Relaxed surfaces of TaWAs2 (P-6m2)

Miller indices refer to the conventional cell with roughly a = 3.4 Å, c = 6.8 Å. A slab's termination, or an adsorbate's site, needn't be the most stable one. Unless it was free, the lattice is the bulk crystal's, which may come from another functional.

A (20-21) slab (32 As, 16 Ta and 16 W atoms), relaxed in r2SCAN with the first 24 atoms held:
64
Lattice="6.7447 0 0 1.6862 13.9002 0 0 0 26.1944" pbc="T T F"
Ta 1.686 6.03 11.019
Ta 5.058 6.03 11.019
As 3.372 4.127 11.606
As 6.745 4.127 11.606
W 1.686 9.351 11.733
W 5.058 9.351 11.733
As 3.372 7.523 12.336
As 6.745 7.523 12.336
Ta 1.686 12.673 12.447
Ta 5.058 12.673 12.447
As 3.372 10.771 13.034
As 6.745 10.771 13.034
W 3.372 2.094 13.161
W 6.745 2.094 13.161
As 1.686 0.266 13.763
As 5.058 0.266 13.763
Ta 3.372 5.416 13.874
Ta 6.745 5.416 13.874
As 1.686 3.514 14.461
As 5.058 3.514 14.461
W 3.372 8.738 14.588
W 6.745 8.738 14.588
As 1.686 6.909 15.191
As 5.058 6.909 15.191
As 1.673 5.245 6.968
As 5.028 8.344 7.573
As 1.667 1.232 7.896
As 5.079 1.596 7.976
W 3.075 3.337 8.052
W 7.049 3.37 8.092
Ta 3.373 6.544 8.461
Ta 6.719 6.57 8.567
As 5.039 4.693 8.815
W 3.739 9.587 9.427
As 1.734 8.104 9.517
W 6.356 9.44 9.5
Ta 3.283 13.311 9.713
Ta 6.85 13.414 9.693
As 1.644 11.246 9.97
As 5.123 11.624 9.971
W 1.725 2.737 10.067
W 5.057 2.672 10.34
As 3.358 0.851 10.919
As 6.785 0.918 10.966
Ta 6.75 12.113 15.324
Ta 3.368 12.107 15.362
As 1.681 10.158 15.788
As 5.063 10.159 15.786
W 1.686 1.512 15.996
W 5.058 1.504 15.992
Ta 1.682 4.813 16.699
Ta 5.061 4.81 16.7
As 1.678 13.65 16.916
As 5.066 13.652 16.917
As 3.37 2.853 17.445
As 6.746 2.853 17.446
W 1.668 8.14 17.379
W 5.079 8.146 17.379
Ta 1.805 11.323 17.942
Ta 4.943 11.326 17.939
As 3.374 6.344 18.152
As 6.744 6.342 18.171
As 3.373 9.49 18.803
As 6.746 9.661 18.782

A (10-12) slab (28 As, 14 Ta and 14 W atoms), relaxed in r2SCAN with the first 24 atoms held:
56
Lattice="6.7447 0 0 0 8.9604 0 0 0 28.5821" pbc="T T F"
As 0 3.931 11.929
As 3.372 3.931 11.929
As 1.686 8.354 11.879
As 5.058 8.354 11.879
Ta 0 1.345 12.273
Ta 3.372 1.345 12.273
W 1.686 5.825 12.273
W 5.058 5.825 12.273
As 1.686 2.028 14.144
As 5.058 2.028 14.144
As 0 6.45 14.094
As 3.372 6.45 14.094
W 0 3.922 14.488
W 3.372 3.922 14.488
Ta 1.686 8.402 14.488
Ta 5.058 8.402 14.488
As 1.686 4.546 16.309
As 5.058 4.546 16.309
As 0 0.124 16.358
As 3.372 0.124 16.358
W 1.686 2.018 16.703
W 5.058 2.018 16.703
Ta 0 6.498 16.703
Ta 3.372 6.498 16.703
As 1.686 3.017 7.341
As 5.058 3.017 7.342
As 0 7.596 7.38
As 3.372 7.596 7.381
Ta 0.001 4.899 8.001
Ta 3.372 4.899 8
W 1.686 0.44 8.065
W 5.058 0.44 8.066
As 0 1.302 9.681
As 3.372 1.302 9.68
As 1.687 5.848 9.69
As 5.058 5.844 9.691
Ta 1.687 3.259 10.013
Ta 5.058 3.257 10.014
W 3.376 7.746 9.991
W 6.741 7.747 9.99
As 3.384 2.623 18.496
As 6.728 2.664 18.483
As 1.661 7.167 18.499
As 5.083 7.251 18.497
W 0.071 0.161 18.972
Ta 5.026 4.674 18.996
W 3.289 0.061 19.097
Ta 1.711 4.581 19.051
Ta 0.325 2.782 20.939
W 2.124 7.152 20.853
W 4.66 7.206 20.862
As 5.079 0.749 21.004
Ta 3.1 2.609 20.952
As 0.024 5.384 21.057
As 1.577 0.55 21.184
As 3.445 5.027 21.24

A (10-11) slab (24 As, 12 Ta and 12 W atoms), relaxed in r2SCAN with the first 20 atoms held:
48
Lattice="6.7447 0 0 1.6862 7.396 0 0 0 29.8961" pbc="T T F"
As 3.372 0.058 11.713
As 6.745 0.058 11.713
Ta 1.686 5.089 12.816
Ta 5.058 5.089 12.816
As 3.372 3.11 13.025
As 6.745 3.11 13.025
W 3.372 0.815 14.158
W 6.745 0.815 14.158
As 3.372 6.301 14.397
As 6.745 6.301 14.397
Ta 3.372 3.936 15.5
Ta 6.745 3.936 15.5
As 1.686 1.956 15.708
As 5.058 1.956 15.708
W 3.372 7.058 16.841
W 6.745 7.058 16.841
As 1.686 5.147 17.08
As 5.058 5.147 17.08
Ta 1.686 2.783 18.183
Ta 5.058 2.783 18.183
As 3.373 5.031 7.493
As 6.745 5.031 7.493
Ta 1.686 6.947 7.894
Ta 5.059 6.948 7.896
As 1.686 1.237 8.889
As 5.059 1.237 8.89
W 3.372 3.046 9.022
W 6.745 3.046 9.022
Ta 3.372 6.227 10.008
Ta 6.745 6.226 10.009
As 1.687 4.231 10.396
As 5.058 4.231 10.396
W 1.687 1.941 11.461
W 5.057 1.942 11.463
As 3.371 0.779 18.44
As 6.747 0.792 18.426
W 1.692 5.942 19.527
W 5.057 5.915 19.616
As 3.367 3.99 19.678
As 6.753 3.992 19.68
Ta 3.36 1.699 20.909
Ta 6.768 1.697 20.924
As 3.354 7.039 21.329
As 6.775 7.039 21.304
W 3.791 4.667 21.949
W 6.317 4.676 21.946
As 1.68 3.109 22.499
As 5.057 2.557 22.758

A (20-23) slab (36 As, 18 Ta and 18 W atoms), relaxed in r2SCAN with the first 28 atoms held:
72
Lattice="6.7447 0 0 1.6862 16.1694 0 0 0 25.4549" pbc="T T F"
W 1.686 15.86 10.641
W 5.058 15.86 10.641
As 1.686 9.435 11.132
As 5.058 9.435 11.132
Ta 3.372 11.422 11.255
Ta 6.745 11.422 11.255
As 3.372 5.06 11.787
As 6.745 5.06 11.787
W 1.686 6.984 11.868
W 5.058 6.984 11.868
As 1.686 0.559 12.359
As 5.058 0.559 12.359
Ta 3.372 2.546 12.482
Ta 6.745 2.546 12.482
As 1.686 12.354 13.014
As 5.058 12.354 13.014
W 3.372 14.277 13.096
W 6.745 14.277 13.096
As 3.372 7.852 13.587
As 6.745 7.852 13.587
Ta 1.686 9.839 13.709
Ta 5.058 9.839 13.709
As 1.686 3.478 14.241
As 5.058 3.478 14.241
W 3.372 5.401 14.323
W 6.745 5.401 14.323
As 1.686 15.146 14.814
As 5.058 15.146 14.814
As 1.686 3.28 7.282
As 5.058 3.281 7.276
Ta 3.371 5.143 7.95
Ta 6.744 5.142 7.948
As 1.686 15.321 8.045
As 5.059 15.317 8.043
W 1.689 1.007 8.481
W 5.055 1.01 8.476
As 3.373 10.867 8.565
As 6.745 10.867 8.564
Ta 1.686 12.784 9.021
Ta 5.059 12.784 9.019
As 1.686 6.714 9.192
As 5.058 6.713 9.189
W 3.372 8.516 9.575
W 6.745 8.516 9.574
As 3.374 2.099 9.94
As 6.743 2.097 9.935
Ta 1.684 4.12 9.918
Ta 5.061 4.125 9.918
As 3.375 13.933 10.568
As 6.744 13.934 10.563
Ta 1.655 1.018 15.022
Ta 5.08 0.971 15.104
As 3.375 10.827 15.389
As 6.733 10.8 15.384
W 5.069 12.747 15.593
W 1.644 12.706 15.661
As 1.698 6.237 16.219
As 5.061 6.239 16.237
Ta 3.409 8.321 16.2
Ta 6.751 8.326 16.183
W 1.25 3.797 16.557
W 5.466 3.8 16.564
As 3.371 2.038 16.99
As 6.764 1.718 17.24
Ta 5.386 15.63 17.218
Ta 8.123 15.446 17.252
As 3.372 13.59 17.544
W 7.191 10.998 17.736
W 2.96 11.096 17.734
As 6.646 13.386 17.672
As 5.043 9.423 18.004
As 1.727 8.823 18.184

A (11-20) slab (28 As, 14 Ta and 14 W atoms), relaxed in r2SCAN with the first 32 atoms held:
56
Lattice="6.795 0 0 0 11.6821 0 0 0 26.7032" pbc="T T F"
Ta 0 0 10.822
W 3.397 0 10.822
As 1.737 3.894 10.822
As 5.058 3.894 10.822
Ta 0 5.841 10.822
W 3.397 5.841 10.822
As 1.737 9.735 10.822
As 5.058 9.735 10.822
As 1.737 0.974 12.508
As 5.058 0.974 12.508
Ta 0 2.921 12.508
W 3.397 2.921 12.508
As 1.737 6.815 12.508
As 5.058 6.815 12.508
Ta 0 8.762 12.508
W 3.397 8.762 12.508
Ta 0 0 14.195
W 3.397 0 14.195
As 1.737 3.894 14.195
As 5.058 3.894 14.195
Ta 0 5.841 14.195
W 3.397 5.841 14.195
As 1.737 9.735 14.195
As 5.058 9.735 14.195
As 1.737 0.974 15.881
As 5.058 0.974 15.881
Ta 0 2.921 15.881
W 3.397 2.921 15.881
As 1.737 6.815 15.881
As 5.058 6.815 15.881
Ta 0 8.762 15.881
W 3.397 8.762 15.881
As 1.774 1.904 7.521
As 5.021 1.904 7.521
As 1.782 9.769 7.534
As 5.013 9.769 7.534
Ta 0 11.659 8.176
W 3.397 11.674 8.293
As 1.777 6.664 8.983
As 5.018 6.664 8.983
Ta 0 8.67 9.238
W 3.397 8.679 9.247
Ta 0 2.47 9.334
W 3.397 2.273 9.525
W 3.397 11.039 17.181
Ta 0 11.245 17.38
Ta 0 5.753 17.472
W 3.397 5.759 17.457
As 1.777 3.744 17.724
As 5.018 3.744 17.724
W 3.397 8.764 18.413
Ta 0 8.749 18.514
As 1.782 6.856 19.17
As 5.013 6.856 19.17
As 1.773 10.674 19.186
As 5.021 10.674 19.186
